Relaxed point defects in Ag2CaO4 (I41/a)

Each is one defect in a periodic cell, named by the atoms that it adds and removes. Nearby atoms may have rearranged, and its site needn't be the most stable one. Unless it was free, the lattice is the bulk crystal's, which may come from another functional.

One Ag vacancy (Ag19Ca10O40, charge -3), relaxed in r2SCAN:
69
Lattice="0 0 -10.0564 8.9076 2.9692 -5.0282 2.9692 -8.9076 -5.0282" pbc="T T T"
Ag 10.41 -4.512 -17.576
O 9.809 -2.681 -16.883
O 7.996 -6.198 -16.84
Ca 5.868 -7.465 -16.31
O 10.679 -5.299 -15.764
O 7.15 -3.546 -15.822
Ag 8.915 -5.917 -15.07
Ag 8.921 -2.941 -15.103
Ag 8.885 0.101 -15.079
O 10.677 -2.348 -14.361
O 4.899 -8.183 -14.33
O 7.171 -6.523 -14.347
O 7.153 -0.613 -14.343
Ca 5.939 -4.473 -13.834
O 3.862 -5.659 -13.332
O 9.794 -5.657 -13.295
O 8.045 -3.26 -13.321
O 9.788 0.284 -13.297
O 7.914 2.618 -13.17
Ag 4.485 -7.411 -12.596
Ag 7.423 -7.422 -12.575
Ag 4.455 -1.488 -12.585
Ag 7.435 -1.514 -12.572
O 6.815 -5.658 -11.847
O 5.054 -3.252 -11.84
O 6.824 0.235 -11.839
Ca 8.869 1.523 -11.354
Ca 9.019 -4.575 -11.265
Ca 2.941 -4.445 -11.328
O 4.151 -6.524 -10.787
O 7.71 -2.413 -10.798
O 1.739 -2.314 -10.806
O 4.198 -0.606 -10.807
Ag 5.918 -5.93 -10.065
Ag 5.938 -2.969 -10.061
Ag 5.958 -0.007 -10.057
O 7.678 -5.331 -9.316
O 10.135 -3.623 -9.317
O 4.165 -3.525 -9.324
O 7.726 0.586 -9.335
Ca 2.856 -1.362 -8.859
Ca 3.006 -7.46 -8.769
Ca 8.934 -1.493 -8.795
O 5.052 -6.173 -8.283
O 6.821 -2.685 -8.283
O 5.061 -0.279 -8.275
Ag 1.484 -4.454 -7.548
Ag 4.441 -4.423 -7.55
Ag 7.42 -4.449 -7.538
Ag 7.391 1.474 -7.527
O 3.962 -8.556 -6.953
O 2.088 -6.222 -6.825
O 3.831 -2.678 -6.801
O 2.082 -0.28 -6.828
O 8.013 -0.278 -6.79
Ca 5.936 -1.464 -6.288
O 4.722 -5.324 -5.779
O 1.198 -3.591 -5.762
O 4.704 0.586 -5.776
O 6.974 2.246 -5.794
Ag 2.96 -0.021 -5.051
Ag 2.99 -6.039 -5.043
Ag 2.954 -2.996 -5.018
O 1.195 -0.638 -4.36
O 4.725 -2.391 -4.3
Ca 6.007 1.529 -3.813
O 3.879 0.262 -3.283
O 2.065 -3.258 -3.239
Ag 1.466 -1.426 -2.548

One Ag vacancy (Ag19Ca10O40, charge -2, atomic moments summing to 0.9 μB), relaxed in r2SCAN:
69
Lattice="0 0 -10.0564 8.9076 2.9692 -5.0282 2.9692 -8.9076 -5.0282" pbc="T T T"
Ag 10.401 -4.503 -17.599
O 9.81 -2.694 -16.887
O 8.003 -6.199 -16.845
Ca 5.891 -7.453 -16.324
O 10.673 -5.314 -15.791
O 7.153 -3.551 -15.824
Ag 8.915 -5.923 -15.076
Ag 8.92 -2.947 -15.105
Ag 8.889 0.095 -15.072
O 10.673 -2.349 -14.362
O 4.898 -8.197 -14.342
O 7.169 -6.523 -14.345
O 7.156 -0.608 -14.339
Ca 5.939 -4.465 -13.836
O 3.857 -5.668 -13.34
O 9.797 -5.661 -13.3
O 8.042 -3.248 -13.322
O 9.79 0.284 -13.294
O 7.925 2.629 -13.203
Ag 4.469 -7.418 -12.602
Ag 7.422 -7.422 -12.575
Ag 4.457 -1.488 -12.582
Ag 7.433 -1.506 -12.57
O 6.814 -5.661 -11.847
O 5.054 -3.249 -11.839
O 6.827 0.243 -11.832
Ca 8.992 -4.538 -11.278
Ca 2.945 -4.447 -11.327
Ca 8.884 1.506 -11.342
O 4.155 -6.534 -10.802
O 7.706 -2.401 -10.798
O 1.744 -2.322 -10.795
O 4.203 -0.605 -10.804
Ag 5.918 -5.932 -10.071
Ag 5.937 -2.968 -10.062
Ag 5.958 -0.005 -10.052
O 7.672 -5.332 -9.318
O 10.132 -3.616 -9.328
O 4.17 -3.536 -9.324
O 7.72 0.598 -9.319
Ca 2.992 -7.445 -8.78
Ca 8.93 -1.49 -8.795
Ca 2.882 -1.398 -8.845
O 5.049 -6.18 -8.291
O 6.82 -2.688 -8.284
O 5.061 -0.275 -8.276
Ag 4.442 -4.432 -7.552
Ag 1.485 -4.453 -7.547
Ag 7.418 -4.449 -7.54
Ag 7.407 1.482 -7.519
O 3.952 -8.567 -6.921
O 2.085 -6.222 -6.829
O 3.833 -2.688 -6.801
O 2.078 -0.276 -6.823
O 8.018 -0.269 -6.783
Ca 5.936 -1.471 -6.287
O 4.72 -5.329 -5.783
O 1.201 -3.589 -5.761
O 4.707 0.587 -5.777
O 6.977 2.261 -5.779
Ag 2.986 -6.031 -5.052
Ag 2.955 -2.992 -5.018
Ag 2.961 -0.014 -5.048
O 4.721 -2.385 -4.298
O 1.203 -0.624 -4.332
Ca 5.983 1.515 -3.799
O 3.871 0.261 -3.278
O 2.066 -3.244 -3.236
Ag 1.473 -1.435 -2.524

One Ca vacancy (Ag20Ca9O40, charge -1, atomic moments summing to 0.9 μB), loosely relaxed in r2SCAN:
69
Lattice="0 0 -10.0564 8.9076 2.9692 -5.0282 2.9692 -8.9076 -5.0282" pbc="T T T"
O 10.968 -6.207 -18.337
Ag 10.367 -4.46 -17.605
O 7.985 -6.224 -16.905
O 9.791 -2.698 -16.854
Ca 5.863 -7.453 -16.391
O 10.568 -5.373 -15.863
O 7.167 -3.6 -15.821
Ag 8.837 -5.972 -15.125
Ag 8.913 -2.967 -15.076
Ag 8.903 0.012 -15.065
Ag 8.911 2.942 -15.081
O 7.085 -6.592 -14.387
O 10.566 -2.163 -14.356
O 7.131 -0.585 -14.35
Ca 5.94 -4.47 -13.842
O 9.579 -5.768 -13.304
O 3.881 -5.671 -13.311
O 8.011 -3.223 -13.309
O 9.742 0.334 -13.271
Ag 4.48 -7.42 -12.574
Ag 4.464 -1.499 -12.572
Ag 7.411 -1.47 -12.571
Ag 10.361 -1.417 -12.533
O 6.861 -5.653 -11.883
O 5.069 -3.251 -11.827
O 6.805 0.279 -11.831
Ca 8.985 -4.428 -11.364
Ca 2.996 -4.525 -11.268
Ca 8.885 1.553 -11.263
O 4.28 -6.508 -10.827
O 1.772 -2.405 -10.751
O 7.704 -2.355 -10.802
O 4.171 -0.616 -10.798
Ag 6.014 -5.904 -10.1
Ag 5.953 -2.957 -10.057
Ag 5.922 -0.013 -10.057
O 7.762 -5.285 -9.359
O 4.198 -3.553 -9.318
O 10.126 -3.545 -9.317
O 1.75 0.574 -9.318
O 7.676 0.585 -9.32
Ca 2.949 -1.484 -8.788
Ca 8.927 -1.484 -8.789
O 5.263 -6.108 -8.279
O 6.839 -2.675 -8.278
O 5.038 -0.293 -8.275
Ag 4.456 -4.46 -7.557
Ag 7.438 -4.446 -7.563
Ag 4.439 1.477 -7.564
Ag 7.42 1.491 -7.555
O 2.06 -6.117 -6.772
O 3.819 -2.718 -6.808
O 2.083 -0.275 -6.792
O 8.052 -0.254 -6.804
Ca 5.935 -1.487 -6.285
O 4.728 -5.338 -5.782
O 4.708 0.631 -5.768
O 7.15 2.368 -5.777
O 1.196 -3.538 -5.722
Ag 2.966 -5.913 -5.025
Ag 2.972 -2.984 -5.01
Ag 2.96 -0.003 -5.016
O 4.743 -2.386 -4.297
O 1.31 -0.813 -4.294
Ca 5.936 1.505 -3.786
O 3.868 0.255 -3.254
O 2.137 -3.306 -3.212
Ag 1.517 -1.555 -2.476
O 0.91 0.175 -1.745

One interstitial O atom (Ag20Ca10O41, charge -2), loosely relaxed in r2SCAN:
71
Lattice="0 0 -10.0564 8.9076 2.9692 -5.0282 2.9692 -8.9076 -5.0282" pbc="T T T"
O 11.149 -6.155 -18.264
Ag 10.44 -4.423 -17.566
O 8.13 -6.141 -16.926
O 9.775 -2.69 -16.846
Ca 6.003 -7.531 -16.526
O 10.691 -5.303 -15.793
O 7.146 -3.566 -15.817
Ag 8.912 -5.924 -15.12
Ag 8.904 -2.987 -15.072
Ag 8.873 -0.062 -15.079
O 7.111 -6.547 -14.502
O 7.096 -0.639 -14.364
O 10.671 -2.419 -14.329
Ca 5.942 -4.531 -13.852
O 3.884 -5.755 -13.282
O 9.711 -5.661 -13.298
O 8.012 -3.258 -13.305
O 9.743 0.23 -13.302
Ag 7.454 -7.401 -12.716
Ag 4.334 -1.708 -12.59
Ag 7.378 -1.502 -12.581
Ag 10.369 -1.516 -12.562
Ag 4.533 -7.515 -12.5
O 6.869 -5.665 -11.889
O 5.189 -3.37 -11.812
O 6.827 0.254 -11.85
Ca 2.997 -4.513 -11.308
Ca 8.913 -4.447 -11.335
Ca 8.929 1.479 -11.267
O 4.052 -0.706 -10.864
O 4.235 -6.587 -10.751
O 10.213 -6.448 -10.802
O 1.735 -2.484 -10.764
O 7.701 -2.372 -10.798
O 10.04 -0.622 -10.802
Ag 5.995 -5.913 -10.074
Ag 5.819 -0.075 -10.132
Ag 5.958 -2.994 -10.04
Ag 0.083 0.026 -10.022
O 7.731 -5.177 -9.378
O 4.178 -3.575 -9.321
O 10.139 -3.568 -9.297
O 1.846 0.548 -9.272
O 7.506 0.546 -9.325
Ca 2.998 -7.518 -8.774
Ca 2.934 -1.518 -8.791
Ca 8.848 -1.497 -8.831
O 4.952 -0.322 -8.357
O 5.074 -6.168 -8.3
O 6.788 -2.656 -8.246
Ag 7.443 -4.407 -7.556
Ag 4.428 -4.463 -7.541
Ag 7.343 1.482 -7.544
O 2.093 -6.222 -6.786
O 3.787 -2.723 -6.794
O 7.972 -0.296 -6.813
O 2.219 -0.324 -6.645
Ca 5.891 -1.503 -6.313
O 5.072 0.767 -5.986
O 4.733 -5.4 -5.793
Ag 2.993 -5.966 -5.011
Ag 2.886 -3.012 -5.019
Ag 3.43 0.212 -4.952
O 4.695 -2.559 -4.313
O 0.576 -0.847 -4.144
Ca 6.228 1.6 -3.841
O 2.828 -0.755 -3.384
O 4.234 1.039 -3.378
O 1.976 -3.41 -3.248
Ag 1.186 -1.669 -2.465
O 0.872 0.23 -1.747

One interstitial Ag atom (Ag21Ca10O40, charge +3), loosely relaxed in r2SCAN:
71
Lattice="0 0 -10.0564 8.9076 2.9692 -5.0282 2.9692 -8.9076 -5.0282" pbc="T T T"
O 11.273 -6.08 -18.226
Ag 10.375 -4.426 -17.541
O 8.003 -6.104 -16.864
O 9.76 -2.698 -16.843
Ca 5.908 -7.377 -16.308
O 10.634 -5.326 -15.773
O 7.139 -3.538 -15.794
Ag 9.16 -0.227 -15.266
Ag 3.116 -8.846 -15.09
Ag 8.916 -3.036 -15.062
Ag 8.89 -5.937 -15.047
O 4.841 -8.247 -14.389
O 7.138 -6.535 -14.359
O 10.672 -2.401 -14.357
O 7.327 -0.794 -14.425
Ca 5.901 -4.456 -13.866
Ag 7.508 1.092 -13.745
O 3.846 -5.668 -13.326
O 8.049 -3.38 -13.284
O 9.763 -5.768 -13.221
Ag 4.46 -7.418 -12.603
Ag 7.391 -7.402 -12.597
Ag 7.508 -1.631 -12.575
Ag 4.469 -1.487 -12.58
O 6.745 -5.659 -11.882
O 5.116 -3.215 -11.855
O 7.044 0.225 -11.892
O 10.956 -3.258 -11.813
Ca 3.03 -4.469 -11.376
Ca 8.892 -4.462 -11.307
Ca 9.023 1.502 -11.132
O 1.906 -2.361 -10.87
O 4.099 -6.596 -10.829
O 7.711 -2.37 -10.783
O 4.237 -0.555 -10.825
Ag 5.787 -5.838 -10.141
Ag 5.931 -2.914 -10.06
Ag 5.977 0.042 -10.089
O 7.497 -5.061 -9.409
O 4.19 -3.562 -9.351
O 10.122 -3.614 -9.289
O 7.702 0.637 -9.302
Ca 8.004 -7.127 -8.859
Ca 8.95 -1.501 -8.851
Ca 2.939 -7.42 -8.772
Ca 3.044 -1.478 -8.817
O 0.971 -2.752 -8.401
O 5.039 -6.189 -8.323
O 6.78 -2.592 -8.275
O 5.101 -0.215 -8.311
Ag 1.517 -4.477 -7.56
Ag 4.439 -4.443 -7.57
Ag 7.363 -4.33 -7.536
Ag 7.456 1.394 -7.481
O 8.12 -0.383 -6.894
O 2.085 -0.277 -6.855
O 3.864 -2.687 -6.832
Ca 5.901 -1.486 -6.323
O 4.683 -5.321 -5.793
O 1.246 -3.572 -5.798
O 4.657 0.599 -5.788
O 7.26 2.187 -5.561
Ag 2.996 -2.967 -5.056
Ag 2.895 -0.028 -5.066
Ag 2.945 -5.933 -5.029
O 4.732 -2.344 -4.305
O 1.164 -0.583 -4.28
O 2.107 -3.235 -3.29
O 3.638 0.191 -3.222
Ag 1.52 -1.488 -2.548
O 0.898 0.257 -1.798

One interstitial Ag atom (Ag21Ca10O40, charge +2, atomic moments summing to 0.9 μB), loosely relaxed in r2SCAN:
71
Lattice="0 0 -10.0564 8.9076 2.9692 -5.0282 2.9692 -8.9076 -5.0282" pbc="T T T"
O 11.31 -6.009 -18.252
Ag 10.392 -4.391 -17.552
O 7.991 -6.123 -16.865
O 9.74 -2.676 -16.843
Ca 5.911 -7.393 -16.303
O 10.639 -5.325 -15.796
O 7.141 -3.55 -15.791
Ag 9.132 -0.215 -15.251
Ag 3.099 -8.823 -15.117
Ag 8.895 -5.939 -15.064
Ag 8.918 -3.036 -15.06
O 4.839 -8.255 -14.395
O 7.147 -6.541 -14.356
O 10.681 -2.411 -14.357
O 7.329 -0.841 -14.418
Ca 5.922 -4.454 -13.856
Ag 7.516 1.117 -13.73
O 3.864 -5.658 -13.324
O 9.772 -5.733 -13.26
O 8.067 -3.381 -13.277
Ag 4.473 -7.416 -12.607
Ag 7.398 -7.407 -12.589
Ag 7.5 -1.636 -12.561
Ag 4.461 -1.498 -12.574
O 6.765 -5.656 -11.876
O 6.958 0.18 -11.857
O 10.975 -3.263 -11.812
O 5.114 -3.225 -11.846
Ca 3.016 -4.466 -11.368
Ca 8.914 -4.471 -11.302
Ca 8.99 1.492 -11.159
O 1.885 -2.358 -10.872
O 4.115 -6.589 -10.832
O 7.719 -2.395 -10.768
O 4.226 -0.577 -10.815
Ag 5.805 -5.842 -10.137
Ag 5.937 -2.927 -10.051
Ag 5.971 0.016 -10.069
O 7.518 -5.083 -9.399
O 4.186 -3.565 -9.346
O 10.129 -3.569 -9.289
O 7.703 0.627 -9.306
Ca 8.031 -7.158 -8.851
Ca 2.945 -7.426 -8.784
Ca 3.032 -1.479 -8.816
Ca 8.927 -1.487 -8.837
O 0.979 -2.761 -8.395
O 5.044 -6.189 -8.323
O 6.781 -2.605 -8.263
O 5.084 -0.228 -8.292
Ag 1.52 -4.484 -7.561
Ag 4.445 -4.443 -7.566
Ag 7.37 -4.345 -7.532
Ag 7.449 1.436 -7.503
O 2.079 -0.282 -6.855
O 8.089 -0.343 -6.88
O 3.869 -2.689 -6.825
Ca 5.918 -1.481 -6.304
O 4.702 -5.324 -5.792
O 1.241 -3.571 -5.802
O 4.651 0.594 -5.78
O 7.236 2.293 -5.644
Ag 2.991 -2.973 -5.054
Ag 2.888 -0.037 -5.067
Ag 2.96 -5.922 -5.027
O 4.728 -2.357 -4.298
O 1.153 -0.603 -4.302
O 2.098 -3.246 -3.288
O 3.63 0.182 -3.22
Ag 1.508 -1.492 -2.557
O 0.91 0.266 -1.824

One interstitial Ca atom (Ag20Ca11O40, charge +2), loosely relaxed in r2SCAN:
71
Lattice="0 0 -10.0564 8.9076 2.9692 -5.0282 2.9692 -8.9076 -5.0282" pbc="T T T"
O 10.883 -6.24 -18.384
Ag 10.38 -4.448 -17.664
O 8.156 -6.061 -16.904
O 9.79 -2.694 -16.925
O 10.716 -5.325 -15.892
O 7.164 -3.486 -15.868
Ca 5.765 -7.672 -15.294
Ag 8.988 -5.873 -15.12
Ag 8.919 -2.939 -15.134
Ag 8.932 -0.014 -15.117
O 10.655 -2.346 -14.393
O 7.18 -0.646 -14.408
O 7.253 -6.389 -14.322
Ca 5.981 -4.399 -13.85
O 3.99 -5.817 -13.502
O 9.814 -5.668 -13.344
O 8.055 -3.225 -13.347
O 9.748 0.223 -13.304
Ag 7.459 -7.362 -12.593
Ag 4.495 -1.536 -12.601
Ag 7.427 -1.487 -12.609
Ag 10.373 -1.52 -12.593
Ag 4.353 -7.529 -12.538
O 6.869 -5.594 -11.903
O 10.969 -3.288 -11.914
O 6.811 0.268 -11.892
O 5.038 -3.273 -11.829
Ca 2.907 -4.398 -11.355
Ca 8.906 -4.425 -11.358
Ca 8.875 1.428 -11.325
O 4.073 -6.433 -10.971
O 10.083 -6.504 -10.905
O 4.166 -0.512 -10.889
O 7.681 -2.362 -10.83
O 1.781 -2.345 -10.773
Ag 5.805 -5.807 -10.271
Ag 5.923 -2.911 -10.079
Ag 5.924 0.032 -10.118
O 10.14 -3.562 -9.384
O 7.69 0.591 -9.373
O 7.509 -5.489 -9.255
O 4.156 -3.48 -9.346
O 1.55 0.138 -9.025
Ca 2.864 -7.439 -8.882
Ca 8.927 -1.455 -8.845
O 4.684 -6.046 -8.656
Ca 2.941 -1.653 -8.648
O 4.963 -0.209 -8.368
O 6.799 -2.609 -8.321
Ca 6.285 -6.957 -7.619
Ag 4.403 -4.418 -7.619
Ag 7.444 -4.33 -7.581
Ag 7.449 1.481 -7.609
O 8.057 -0.253 -6.846
O 3.908 -2.721 -6.747
O 2.002 -0.335 -6.71
Ca 5.961 -1.456 -6.328
O 4.807 -5.566 -5.985
O 4.726 0.593 -5.856
O 1.235 -3.606 -5.776
Ag 3.004 -6.029 -5.158
Ag 3.005 -0.047 -5.073
Ag 2.977 -3.013 -5.009
Ag 8.83 2.892 -5.047
O 4.744 -2.431 -4.297
O 1.268 -0.549 -4.235
Ca 6.087 1.411 -3.956
O 4.089 0.159 -3.435
O 2.071 -3.217 -3.247
Ag 1.542 -1.441 -2.479
O 1.06 0.336 -1.683

O in place of one Ag atom (Ag19Ca10O41, charge +1), loosely relaxed in r2SCAN:
70
Lattice="0 0 -10.0564 8.9076 2.9692 -5.0282 2.9692 -8.9076 -5.0282" pbc="T T T"
O 10.793 -6.263 -18.508
Ag 10.353 -4.439 -17.691
O 8.13 -6.149 -16.895
O 9.821 -2.689 -16.884
Ca 6.137 -7.293 -16.402
O 10.711 -5.359 -15.918
O 7.166 -3.553 -15.843
Ag 8.98 -5.921 -15.093
Ag 8.911 -2.94 -15.109
Ag 8.927 0.03 -15.031
O 7.215 -6.512 -14.359
O 10.657 -2.321 -14.375
O 7.144 -0.549 -14.336
Ca 5.951 -4.445 -13.859
O 3.836 -5.697 -13.397
O 9.851 -5.662 -13.294
O 8.021 -3.196 -13.332
O 9.784 0.281 -13.248
Ag 4.387 -7.488 -12.725
Ag 4.489 -1.5 -12.58
Ag 7.427 -1.444 -12.571
O 6.832 -5.665 -11.874
O 5.089 -3.255 -11.856
O 6.852 0.307 -11.801
Ca 2.99 -4.459 -11.361
Ca 8.887 -4.378 -11.33
Ca 8.945 1.435 -11.214
O 4.194 -6.573 -10.904
O 7.696 -2.326 -10.798
O 4.26 -0.615 -10.806
O 9.996 -6.492 -10.665
O 1.828 -2.469 -10.692
Ag 5.925 -5.939 -10.121
Ag 5.949 -2.965 -10.071
Ag 5.973 0.005 -10.025
O 1.895 0.376 -9.803
O 10.084 -3.52 -9.377
O 7.654 -5.329 -9.341
O 4.204 -3.604 -9.339
O 7.715 0.643 -9.251
Ca 2.929 -7.337 -8.929
Ca 2.998 -1.561 -8.79
Ca 8.922 -1.453 -8.773
O 5.037 -6.234 -8.341
O 6.81 -2.674 -8.291
O 5.056 -0.272 -8.27
Ag 4.462 -4.487 -7.563
Ag 7.426 -4.421 -7.567
Ag 4.444 1.482 -7.561
Ag 1.49 -4.457 -7.538
Ag 7.477 1.512 -7.471
O 2.093 -6.244 -6.87
O 3.857 -2.743 -6.797
O 2.011 -0.295 -6.833
O 8.049 -0.246 -6.753
Ca 5.927 -1.487 -6.285
O 4.733 -5.377 -5.8
O 4.647 0.573 -5.789
O 1.224 -3.598 -5.736
Ag 2.965 -6.004 -5.098
Ag 2.966 -2.958 -5.011
Ag 2.888 0.012 -5.008
O 8.229 2.681 -4.784
O 4.727 -2.368 -4.305
O 1.186 -0.476 -4.057
Ca 5.784 1.396 -3.755
O 2.056 -3.134 -3.223
O 3.806 0.245 -3.243
Ag 1.578 -1.403 -2.271
O 1.276 0.325 -1.058

O in place of one Ag atom (Ag19Ca10O41, charge -1), loosely relaxed in r2SCAN:
70
Lattice="0 0 -10.0564 8.9076 2.9692 -5.0282 2.9692 -8.9076 -5.0282" pbc="T T T"
O 11.149 -6.155 -18.418
Ag 10.394 -4.425 -17.621
O 8.043 -6.219 -16.875
O 9.768 -2.697 -16.847
Ca 5.875 -7.475 -16.364
O 10.673 -5.387 -15.877
O 7.148 -3.579 -15.8
Ag 8.915 -5.95 -15.094
Ag 8.901 -2.967 -15.063
Ag 8.915 0.074 -15.06
O 8.78 2.92 -14.606
O 7.146 -6.554 -14.352
O 4.548 -8.339 -14.306
O 10.66 -2.369 -14.342
O 7.163 -0.597 -14.332
Ca 5.936 -4.47 -13.817
O 3.836 -5.69 -13.309
O 9.786 -5.65 -13.314
O 8.024 -3.236 -13.285
O 9.798 0.28 -13.272
Ag 4.459 -1.492 -12.562
Ag 7.43 -1.477 -12.557
Ag 4.435 -7.427 -12.545
O 6.826 -5.67 -11.84
O 5.056 -3.246 -11.814
O 6.846 0.295 -11.833
Ca 8.978 -4.505 -11.285
Ca 2.951 -4.431 -11.304
Ca 8.948 1.424 -11.254
O 4.19 -6.512 -10.775
O 7.696 -2.364 -10.781
O 1.764 -2.331 -10.786
O 4.197 -0.594 -10.786
Ag 5.951 -5.924 -10.055
Ag 5.942 -2.961 -10.04
Ag 5.955 0.014 -10.048
O 7.706 -5.332 -9.31
O 4.182 -3.551 -9.301
O 10.106 -3.522 -9.312
O 7.707 0.622 -9.296
Ca 3.004 -7.461 -8.774
Ca 2.918 -1.473 -8.822
Ca 8.912 -1.452 -8.77
O 5.081 -6.181 -8.28
O 6.828 -2.694 -8.262
O 5.05 -0.276 -8.281
Ag 1.489 -4.462 -7.531
Ag 7.427 -4.458 -7.53
Ag 4.456 -4.447 -7.531
Ag 4.456 1.481 -7.544
Ag 7.421 1.517 -7.492
O 3.947 -8.581 -6.926
O 2.095 -6.223 -6.819
O 3.842 -2.703 -6.784
O 2.082 -0.281 -6.809
O 8.023 -0.241 -6.767
Ca 5.945 -1.486 -6.276
O 4.73 -5.366 -5.765
O 4.714 0.581 -5.775
O 1.215 -3.603 -5.739
O 7.043 2.32 -5.731
Ag 2.979 -6.011 -5.042
Ag 2.97 -3.006 -4.995
Ag 2.968 -0.02 -5.04
O 4.732 -2.39 -4.275
O 1.217 -0.64 -4.336
Ca 5.922 1.454 -3.815
O 3.881 0.257 -3.272
O 2.084 -3.266 -3.222
Ag 1.487 -1.439 -2.525

O in place of one Ag atom (Ag19Ca10O41, charge +2, atomic moments summing to 0.8 μB), loosely relaxed in r2SCAN:
70
Lattice="0 0 -10.0564 8.9076 2.9692 -5.0282 2.9692 -8.9076 -5.0282" pbc="T T T"
O 10.821 -6.258 -18.561
Ag 10.363 -4.443 -17.709
O 8.16 -6.124 -16.911
O 9.824 -2.702 -16.893
Ca 6.213 -7.225 -16.46
O 10.717 -5.37 -15.939
O 7.172 -3.551 -15.844
Ag 8.987 -5.921 -15.101
Ag 8.917 -2.938 -15.112
Ag 8.929 0.023 -15.036
O 7.206 -6.523 -14.368
O 10.662 -2.322 -14.377
O 7.15 -0.545 -14.338
Ca 5.971 -4.422 -13.854
O 3.848 -5.664 -13.373
O 9.846 -5.662 -13.3
O 8.035 -3.184 -13.331
O 9.801 0.277 -13.257
Ag 4.399 -7.416 -12.659
Ag 7.408 -7.424 -12.587
Ag 4.466 -1.487 -12.565
Ag 7.426 -1.438 -12.573
O 6.826 -5.663 -11.872
O 5.075 -3.237 -11.844
O 6.825 0.305 -11.8
Ca 2.985 -4.457 -11.347
Ca 8.891 -4.377 -11.338
Ca 8.932 1.429 -11.243
O 4.194 -6.551 -10.874
O 7.688 -2.314 -10.8
O 4.211 -0.576 -10.787
O 9.965 -6.492 -10.669
O 1.823 -2.457 -10.718
Ag 5.943 -5.931 -10.11
Ag 5.952 -2.963 -10.067
Ag 5.949 0.015 -10.017
O 1.755 0.253 -9.791
O 10.091 -3.516 -9.381
O 7.663 -5.321 -9.343
O 4.221 -3.638 -9.328
O 7.706 0.636 -9.262
Ca 2.905 -7.34 -8.933
Ca 3.051 -1.63 -8.76
Ca 8.902 -1.457 -8.782
O 5.048 -6.255 -8.332
O 6.807 -2.663 -8.29
O 5.048 -0.27 -8.259
Ag 7.435 -4.401 -7.574
Ag 1.498 -4.465 -7.54
Ag 4.477 -4.51 -7.548
Ag 7.451 1.504 -7.488
O 2.119 -6.254 -6.862
O 3.879 -2.764 -6.779
O 2.007 -0.246 -6.843
O 8.05 -0.235 -6.76
Ca 5.941 -1.481 -6.271
O 4.749 -5.407 -5.785
O 4.638 0.582 -5.782
O 1.246 -3.6 -5.741
Ag 2.971 -6 -5.083
Ag 2.978 -2.959 -5.006
Ag 2.888 0.01 -5.01
O 8.195 2.647 -4.833
O 4.727 -2.353 -4.286
O 1.178 -0.49 -4.071
Ca 5.802 1.398 -3.759
O 2.052 -3.157 -3.225
O 3.784 0.252 -3.238
Ag 1.561 -1.451 -2.326
O 1.274 0.327 -0.973

O in place of one Ca atom (Ag20Ca9O41, charge +2, atomic moments summing to 3.5 μB), loosely relaxed in r2SCAN:
70
Lattice="0 0 -10.0564 8.9076 2.9692 -5.0282 2.9692 -8.9076 -5.0282" pbc="T T T"
Ag 11.847 -5.944 -20.083
O 10.941 -6.192 -18.335
Ag 10.368 -4.435 -17.604
O 8.001 -6.212 -16.872
O 9.785 -2.685 -16.842
Ca 5.906 -7.427 -16.315
O 10.592 -5.365 -15.869
O 7.196 -3.593 -15.819
Ag 8.871 -5.966 -15.115
Ag 8.903 -2.988 -15.07
Ag 8.906 0.002 -15.078
O 7.158 -0.61 -14.365
O 4.697 -8.325 -14.326
O 7.12 -6.554 -14.349
O 10.562 -2.205 -14.333
Ca 5.924 -4.452 -13.823
O 9.644 -5.753 -13.302
O 3.875 -5.686 -13.3
O 8.023 -3.25 -13.303
O 9.773 0.331 -13.311
Ag 4.456 -7.442 -12.561
Ag 4.457 -1.473 -12.582
Ag 7.413 -1.492 -12.585
Ag 10.35 -1.406 -12.508
O 6.799 0.255 -11.853
O 6.833 -5.674 -11.845
O 5.063 -3.222 -11.842
Ca 3.028 -4.485 -11.364
Ca 8.81 1.508 -11.387
Ca 8.951 -4.402 -11.293
O 4.236 -6.526 -10.806
O 1.784 -2.432 -10.772
O 7.682 -2.35 -10.804
O 4.186 -0.597 -10.801
Ag 5.971 -5.919 -10.07
Ag 5.933 -2.961 -10.06
Ag 5.942 -0.001 -10.062
O 7.719 -5.312 -9.342
O 4.179 -3.581 -9.33
O 10.129 -3.529 -9.308
O 7.707 0.62 -9.331
O 3.454 -8.12 -8.979
Ca 2.99 -1.469 -8.802
Ca 8.896 -1.484 -8.806
O 5.218 -6.135 -8.258
O 6.823 -2.697 -8.283
O 5.069 -0.266 -8.282
Ag 4.444 -4.458 -7.556
Ag 7.431 -4.45 -7.561
Ag 4.45 1.479 -7.555
Ag 7.419 1.479 -7.548
O 2.05 -6.112 -6.766
O 3.829 -2.721 -6.817
O 2.084 -0.288 -6.779
O 8.05 -0.24 -6.811
Ca 5.941 -1.502 -6.304
O 4.721 -5.309 -5.773
O 4.742 0.585 -5.778
O 7.139 2.354 -5.77
O 1.198 -3.485 -5.743
Ag 2.971 -5.908 -5.018
Ag 2.974 -2.935 -5.023
Ag 2.997 0.04 -5.041
O 4.732 -2.355 -4.309
O 1.088 -0.362 -4.224
Ca 5.932 1.482 -3.774
O 2.086 -3.218 -3.252
O 3.831 0.283 -3.254
Ag 1.501 -1.503 -2.44
O 0.929 0.211 -1.68
